Relaxed structures from a DFT study of Pt(MeCp)Me3 adsorbed on W(110), with half a layer of O in threefold hollows (2×1)

They can include metastable forms and reference structures, such as a clean host or a free molecule. Learned potentials proposed many of the starting structures, and made any amorphous part.

A slab (C9H16O8PtW64), relaxed in r2SCAN+rVV10 with the first 32 atoms held:
98
Lattice="10.9511 0 0 -3.6504 10.3248 0 0 0 29" pbc="T T F"
W 0.913 1.291 5
W 3.65 1.291 5
W 6.388 1.291 5
W 9.126 1.291 5
W 0 3.872 5
W 2.738 3.872 5
W 5.476 3.872 5
W 8.213 3.872 5
W -0.913 6.453 5
W 1.825 6.453 5
W 4.563 6.453 5
W 7.301 6.453 5
W -1.825 9.034 5
W 0.913 9.034 5
W 3.65 9.034 5
W 6.388 9.034 5
W 0 0 7.235
W 2.738 0 7.235
W 5.476 0 7.235
W 8.213 0 7.235
W -0.913 2.581 7.235
W 1.825 2.581 7.235
W 4.563 2.581 7.235
W 7.301 2.581 7.235
W -1.825 5.162 7.235
W 0.913 5.162 7.235
W 3.65 5.162 7.235
W 6.388 5.162 7.235
W -2.738 7.744 7.235
W 0 7.744 7.235
W 2.738 7.744 7.235
W 5.476 7.744 7.235
W 0.904 1.301 9.497
W 3.634 1.306 9.457
W 6.379 1.3 9.499
W 9.107 1.302 9.459
W -0.012 3.882 9.501
W 2.718 3.882 9.458
W 5.468 3.882 9.499
W 8.195 3.883 9.461
W -0.926 6.466 9.503
W 1.807 6.463 9.457
W 4.557 6.462 9.497
W 7.283 6.467 9.467
W -1.834 9.044 9.503
W 0.895 9.046 9.459
W 3.643 9.043 9.498
W 6.373 9.044 9.464
W 5.382 0.084 11.66
W 10.853 0.091 11.653
W 1.838 2.555 11.717
W 7.316 2.557 11.716
W 4.462 2.665 11.662
W 9.94 2.663 11.669
W 0.928 5.134 11.715
W 6.402 5.137 11.716
W 3.543 5.238 11.653
W 9.029 5.24 11.658
W 0.019 7.719 11.709
W 5.484 7.72 11.721
W 2.633 7.83 11.659
W 8.105 7.816 11.697
W -0.895 10.302 11.71
W 4.579 10.301 11.715
O 4.971 6.063 12.84
O 1.337 0.9 12.862
O 6.813 0.906 12.861
O 0.42 3.485 12.864
O 5.898 3.486 12.862
O -0.476 6.063 12.863
O -1.359 8.672 12.863
O 4.067 8.65 12.86
H -1.858 6.803 14.512
H 7.594 9.037 14.552
C 8.04 6.853 14.737
C 7.239 8.035 14.74
H 4.376 4.881 15.096
C 7.229 5.766 15.187
C 5.937 7.671 15.234
H 7.533 4.732 15.262
H 5.09 8.332 15.334
C 5.925 6.276 15.486
C 4.761 5.467 15.935
H 3.955 6.103 16.303
H 5.04 4.767 16.724
Pt 7.472 7.287 16.962
H -0.964 7.847 17.419
H -3.157 9.836 17.383
H -1.224 6.083 17.475
C -1.613 7.052 17.79
C 7.397 9.046 18.023
H 6.359 9.264 18.276
H 7.034 5.365 18.671
C 6.745 6.418 18.673
H 5.657 6.508 18.656
H -1.642 7.092 18.878
H -2.962 8.994 18.935
H 7.134 6.899 19.569

A slab (C9H16O8PtW64), relaxed in r2SCAN+rVV10 with the first 32 atoms held:
98
Lattice="10.9511 0 0 -3.6504 10.3248 0 0 0 29" pbc="T T F"
W 0.913 1.291 5
W 3.65 1.291 5
W 6.388 1.291 5
W 9.126 1.291 5
W 0 3.872 5
W 2.738 3.872 5
W 5.476 3.872 5
W 8.213 3.872 5
W -0.913 6.453 5
W 1.825 6.453 5
W 4.563 6.453 5
W 7.301 6.453 5
W -1.825 9.034 5
W 0.913 9.034 5
W 3.65 9.034 5
W 6.388 9.034 5
W 0 0 7.235
W 2.738 0 7.235
W 5.476 0 7.235
W 8.213 0 7.235
W -0.913 2.581 7.235
W 1.825 2.581 7.235
W 4.563 2.581 7.235
W 7.301 2.581 7.235
W -1.825 5.162 7.235
W 0.913 5.162 7.235
W 3.65 5.162 7.235
W 6.388 5.162 7.235
W -2.738 7.744 7.235
W 0 7.744 7.235
W 2.738 7.744 7.235
W 5.476 7.744 7.235
W 0.901 1.301 9.501
W 3.631 1.301 9.459
W 6.38 1.301 9.498
W 9.108 1.302 9.461
W -0.013 3.884 9.503
W 2.72 3.882 9.458
W 5.469 3.881 9.498
W 8.196 3.886 9.466
W -0.922 6.462 9.503
W 1.808 6.465 9.459
W 4.556 6.461 9.498
W 7.285 6.463 9.464
W -1.834 9.045 9.497
W 0.896 9.049 9.458
W 3.641 9.044 9.499
W 6.37 9.046 9.458
W 5.375 0.084 11.662
W 10.853 0.083 11.668
W 1.84 2.553 11.715
W 7.312 2.556 11.713
W 4.457 2.657 11.656
W 9.941 2.66 11.662
W 0.933 5.138 11.71
W 6.401 5.138 11.727
W 3.547 5.248 11.659
W 9.021 5.235 11.691
W 0.018 7.722 11.71
W 5.492 7.72 11.715
W 2.644 7.828 11.66
W 8.115 7.836 11.651
W -0.9 10.299 11.717
W 4.578 10.3 11.713
O 5.885 3.476 12.847
O 1.332 0.904 12.865
O 6.811 0.907 12.86
O 0.436 3.483 12.864
O -0.452 6.088 12.861
O 4.98 6.071 12.861
O -1.4 8.643 12.861
O 4.076 8.651 12.861
H 8.488 6.47 14.488
H -0.89 4.268 14.618
C 8.16 5.471 14.733
C 9.007 4.308 14.842
H 8.239 1.151 14.864
C 6.87 5.096 15.213
C 8.231 3.23 15.343
H 6.007 5.742 15.27
H 9.787 1.767 15.461
C 8.705 1.837 15.577
C 6.906 3.725 15.579
H 6.066 3.137 15.916
H 8.44 1.49 16.578
Pt 8.331 4.919 17.011
H -0.806 6.782 16.959
H -0.091 5.286 17.615
C -0.957 5.948 17.647
H 7.275 7.107 17.975
H 9.518 2.982 18.282
C 7.274 6.077 18.336
H 6.25 5.702 18.375
C 8.741 3.682 18.596
H -1.08 6.333 18.658
H 7.828 3.139 18.849
H 7.708 6.047 19.334
H 9.088 4.234 19.468

A slab (C9H16O8PtW64), relaxed in r2SCAN+rVV10 with the first 32 atoms held:
98
Lattice="10.9511 0 0 -3.6504 10.3248 0 0 0 29" pbc="T T F"
W 0.913 1.291 5
W 3.65 1.291 5
W 6.388 1.291 5
W 9.126 1.291 5
W 0 3.872 5
W 2.738 3.872 5
W 5.476 3.872 5
W 8.213 3.872 5
W -0.913 6.453 5
W 1.825 6.453 5
W 4.563 6.453 5
W 7.301 6.453 5
W -1.825 9.034 5
W 0.913 9.034 5
W 3.65 9.034 5
W 6.388 9.034 5
W 0 0 7.235
W 2.738 0 7.235
W 5.476 0 7.235
W 8.213 0 7.235
W -0.913 2.581 7.235
W 1.825 2.581 7.235
W 4.563 2.581 7.235
W 7.301 2.581 7.235
W -1.825 5.162 7.235
W 0.913 5.162 7.235
W 3.65 5.162 7.235
W 6.388 5.162 7.235
W -2.738 7.744 7.235
W 0 7.744 7.235
W 2.738 7.744 7.235
W 5.476 7.744 7.235
W 0.902 1.301 9.5
W 3.631 1.303 9.462
W 6.378 1.3 9.497
W 9.108 1.301 9.458
W -0.015 3.886 9.504
W 2.719 3.882 9.46
W 5.466 3.881 9.499
W 8.197 3.886 9.463
W -0.921 6.465 9.5
W 1.807 6.464 9.46
W 4.556 6.462 9.498
W 7.286 6.463 9.464
W -1.834 9.046 9.499
W 3.641 9.043 9.498
W 6.37 9.045 9.459
W 0.896 9.051 9.458
W 5.375 0.085 11.663
W 10.851 0.084 11.666
W 1.836 2.554 11.718
W 7.307 2.551 11.701
W 4.458 2.661 11.665
W 9.937 2.661 11.662
W 0.929 5.135 11.712
W 6.388 5.138 11.712
W 3.544 5.245 11.663
W 9.016 5.234 11.695
W 0.017 7.72 11.709
W 5.492 7.718 11.717
W 2.642 7.827 11.66
W 8.116 7.834 11.655
W -0.9 10.302 11.719
W 4.579 10.297 11.712
O 1.331 0.904 12.869
O 6.817 0.906 12.859
O 0.421 3.482 12.866
O 5.905 3.48 12.86
O -0.446 6.091 12.854
O 4.981 6.067 12.86
O -1.4 8.647 12.858
O 4.072 8.649 12.858
H 8.433 4.668 13.75
H 9.072 1.599 14.384
C 8.129 5.26 14.646
H 8.583 6.249 14.624
H 7.038 5.331 14.661
H 0.642 1.919 15.328
H 0.266 4.542 15.267
C 8.837 1.881 15.402
H 6.611 2.145 15.355
H -0.456 6.107 15.694
C 7.527 2.149 15.926
C -0.331 5.073 16.011
Pt 8.818 4.084 16.189
C 0.292 1.733 16.344
C 9.779 1.98 16.459
H 0.518 0.691 16.586
H 0.857 2.365 17.03
H 0.168 5.051 16.982
H -2.279 6.62 16.989
C 7.663 2.418 17.304
H 7.157 5.764 17.348
C 8.245 5.688 17.356
C 9.057 2.338 17.642
H 6.862 2.668 17.984
H 8.593 5.514 18.375
H 9.483 2.462 18.626

A slab (C9H16O8PtW64), relaxed in r2SCAN+rVV10 with the first 32 atoms held:
98
Lattice="10.9511 0 0 -3.6504 10.3248 0 0 0 29" pbc="T T F"
W 0.913 1.291 5
W 3.65 1.291 5
W 6.388 1.291 5
W 9.126 1.291 5
W 0 3.872 5
W 2.738 3.872 5
W 5.476 3.872 5
W 8.213 3.872 5
W -0.913 6.453 5
W 1.825 6.453 5
W 4.563 6.453 5
W 7.301 6.453 5
W -1.825 9.034 5
W 0.913 9.034 5
W 3.65 9.034 5
W 6.388 9.034 5
W 0 0 7.235
W 2.738 0 7.235
W 5.476 0 7.235
W 8.213 0 7.235
W -0.913 2.581 7.235
W 1.825 2.581 7.235
W 4.563 2.581 7.235
W 7.301 2.581 7.235
W -1.825 5.162 7.235
W 0.913 5.162 7.235
W 3.65 5.162 7.235
W 6.388 5.162 7.235
W -2.738 7.744 7.235
W 0 7.744 7.235
W 2.738 7.744 7.235
W 5.476 7.744 7.235
W 0.904 1.299 9.499
W 3.635 1.301 9.462
W 6.379 1.301 9.501
W 9.108 1.303 9.459
W -0.009 3.881 9.498
W 2.72 3.882 9.461
W 5.466 3.882 9.499
W 8.196 3.886 9.457
W -0.921 6.463 9.5
W 1.806 6.465 9.463
W 4.55 6.465 9.502
W 7.28 6.464 9.457
W -1.831 9.043 9.497
W 0.895 9.046 9.466
W 3.639 9.045 9.502
W 6.37 9.046 9.459
W 5.372 0.08 11.675
W 10.851 0.086 11.661
W 1.842 2.554 11.715
W 7.32 2.566 11.708
W 4.465 2.666 11.665
W 9.944 2.666 11.66
W 0.927 5.134 11.714
W 6.399 5.14 11.715
W 3.552 5.242 11.667
W 9.023 5.244 11.658
W 0.015 7.719 11.727
W 5.49 7.718 11.716
W 2.639 7.823 11.668
W 8.106 7.821 11.654
W -0.899 10.297 11.718
W 4.581 10.302 11.71
O -1.425 8.647 12.843
O 1.341 0.902 12.864
O 6.84 0.935 12.852
O 0.426 3.485 12.86
O 5.903 3.489 12.861
O -0.495 6.055 12.859
O 4.981 6.069 12.864
O 4.083 8.653 12.865
H 3.588 1.849 14.644
H 2.013 7.239 14.64
H 2.766 9.841 14.642
C 1.376 8.088 14.847
C 1.778 9.471 14.859
H 5.265 1.856 15.202
C 0.019 8.04 15.271
C 0.665 10.261 15.255
C 4.281 1.421 15.379
H -0.578 7.146 15.363
C -0.422 9.367 15.528
H -1.424 9.661 15.803
H 3.929 1.732 16.365
Pt 1.268 8.833 17.062
H 3.58 7.636 17.183
H 3.764 9.328 17.711
C 3.149 8.431 17.793
H 5.377 0.816 18.172
H 0.923 6.511 18.209
H -0.511 7.543 18.468
C 0.58 7.512 18.475
C 1.211 10.252 18.544
H 3.817 0.163 18.757
H 3.118 8.111 18.833
H 0.942 7.762 19.471
H 1.699 9.914 19.457

A slab (C9H16O8PtW64), relaxed in rev-vdW-DF2 with the first 32 atoms held:
98
Lattice="10.9873 0 0 -3.6624 10.3589 0 0 0 29.0957" pbc="T T F"
W 0.916 1.295 5.016
W 3.662 1.295 5.016
W 6.409 1.295 5.016
W 9.156 1.295 5.016
W 0 3.885 5.016
W 2.747 3.885 5.016
W 5.494 3.885 5.016
W 8.24 3.885 5.016
W -0.916 6.474 5.016
W 1.831 6.474 5.016
W 4.578 6.474 5.016
W 7.325 6.474 5.016
W -1.831 9.064 5.016
W 0.916 9.064 5.016
W 3.662 9.064 5.016
W 6.409 9.064 5.016
W 0 0 7.259
W 2.747 0 7.259
W 5.494 0 7.259
W 8.24 0 7.259
W -0.916 2.59 7.259
W 1.831 2.59 7.259
W 4.578 2.59 7.259
W 7.325 2.59 7.259
W -1.831 5.179 7.259
W 0.916 5.179 7.259
W 3.662 5.179 7.259
W 6.409 5.179 7.259
W -2.747 7.77 7.259
W 0 7.77 7.259
W 2.747 7.77 7.259
W 5.494 7.77 7.259
W 0.906 1.305 9.526
W 3.645 1.311 9.486
W 6.399 1.304 9.528
W 9.137 1.308 9.488
W -0.013 3.894 9.53
W 2.726 3.896 9.487
W 5.485 3.894 9.529
W 8.221 3.897 9.489
W -0.929 6.487 9.531
W 1.812 6.486 9.486
W 4.571 6.484 9.526
W 7.307 6.489 9.494
W -1.841 9.073 9.532
W 0.897 9.077 9.488
W 3.654 9.073 9.527
W 6.393 9.076 9.492
W 5.394 0.091 11.698
W 10.884 0.097 11.691
W 1.838 2.568 11.749
W 7.334 2.57 11.748
W 4.472 2.68 11.7
W 9.969 2.679 11.706
W 0.925 5.156 11.747
W 6.417 5.159 11.748
W 3.551 5.262 11.691
W 9.054 5.264 11.695
W 0.012 7.749 11.742
W 8.128 7.849 11.729
W 2.637 7.862 11.697
W -0.904 10.341 11.743
W 4.589 10.339 11.747
W 5.497 7.749 11.751
O 1.343 0.908 12.906
O 6.837 0.913 12.906
O 0.424 3.501 12.909
O 5.919 3.501 12.907
O -0.477 6.088 12.908
O 4.99 6.088 12.886
O -1.369 8.702 12.907
O 4.083 8.683 12.905
H -1.88 6.783 14.61
H 7.617 9.043 14.639
C 8.047 6.845 14.842
C 7.254 8.038 14.839
H 4.315 4.942 15.17
C 7.223 5.763 15.292
C 5.943 7.686 15.328
H 7.52 4.719 15.368
H 5.094 8.359 15.423
C 5.918 6.286 15.586
C 4.737 5.489 16.029
H 3.949 6.136 16.439
H 5.013 4.746 16.791
Pt 7.474 7.294 17.068
H -0.97 7.815 17.496
H -3.139 9.851 17.501
H -1.274 6.05 17.644
C -1.641 7.051 17.912
C 7.401 9.067 18.13
H 6.351 9.313 18.34
H 6.981 5.359 18.771
C 6.732 6.429 18.791
H 5.641 6.563 18.79
H -1.667 7.148 19.005
H -3.031 9.001 19.074
H 7.155 6.886 19.694

A slab (C9H16O8PtW64), relaxed in vdW-DF2 with the first 32 atoms held:
98
Lattice="11.2424 0 0 -3.7475 10.5994 0 0 0 29.7714" pbc="T T F"
W 0.937 1.325 5.133
W 3.747 1.325 5.133
W 6.558 1.325 5.133
W 9.369 1.325 5.133
W 0 3.975 5.133
W 2.811 3.975 5.133
W 5.622 3.975 5.133
W 8.431 3.975 5.133
W -0.937 6.625 5.133
W 1.873 6.625 5.133
W 4.684 6.625 5.133
W 7.495 6.625 5.133
W -1.874 9.274 5.133
W 0.937 9.274 5.133
W 3.747 9.274 5.133
W 6.558 9.274 5.133
W 0 0 7.428
W 2.811 0 7.428
W 5.622 0 7.428
W 8.431 0 7.428
W -0.937 2.65 7.428
W 1.873 2.65 7.428
W 4.684 2.65 7.428
W 7.495 2.65 7.428
W -1.874 5.299 7.428
W 0.937 5.299 7.428
W 3.747 5.299 7.428
W 6.558 5.299 7.428
W -2.811 7.95 7.428
W 0 7.95 7.428
W 2.811 7.95 7.428
W 5.622 7.95 7.428
W 3.729 1.341 9.709
W 9.349 1.338 9.711
W 2.79 3.987 9.71
W 8.412 3.987 9.711
W 1.854 6.637 9.71
W 7.476 6.639 9.713
W 0.918 9.288 9.711
W 6.54 9.288 9.712
W 0.929 1.336 9.752
W 6.55 1.335 9.754
W -0.01 3.985 9.755
W 5.614 3.985 9.754
W -0.947 6.636 9.755
W 4.678 6.635 9.751
W -1.882 9.285 9.755
W 3.74 9.284 9.753
W 5.508 0.092 11.973
W 11.127 0.096 11.969
W 1.9 2.619 12.028
W 7.523 2.62 12.028
W 4.566 2.742 11.974
W 10.19 2.741 11.979
W 0.964 5.268 12.027
W 6.586 5.269 12.025
W 3.625 5.385 11.967
W 9.255 5.387 11.972
W 0.031 7.92 12.023
W 5.646 7.92 12.026
W 2.691 8.043 11.974
W 8.311 8.037 11.985
W -0.906 10.572 12.023
W 4.714 10.569 12.027
O 1.376 0.919 13.185
O 6.999 0.923 13.185
O 0.437 3.571 13.188
O 6.06 3.572 13.186
O -0.494 6.221 13.188
O 5.114 6.219 13.166
O -1.411 8.888 13.182
O 4.186 8.871 13.185
H -1.903 7.037 15.177
H 7.732 9.201 15.228
C 8.286 7.038 15.405
C 7.431 8.184 15.426
H 4.664 4.893 15.485
H 7.852 4.874 15.832
C 7.504 5.895 15.782
C 6.118 7.743 15.828
H 5.237 8.363 15.897
C 6.155 6.332 16.027
C 4.991 5.444 16.372
H 4.144 6.028 16.739
H 5.258 4.708 17.135
Pt 7.621 7.381 17.765
H -1.07 7.905 18.301
H -1.371 6.148 18.449
H -3.22 9.933 18.38
C -1.741 7.143 18.699
C 7.436 9.164 18.885
H 6.383 9.443 18.901
H 6.976 5.321 19.305
C 6.769 6.386 19.42
H 5.694 6.569 19.395
H -1.821 7.249 19.779
H 7.801 9.028 19.901
H 7.186 6.746 20.358
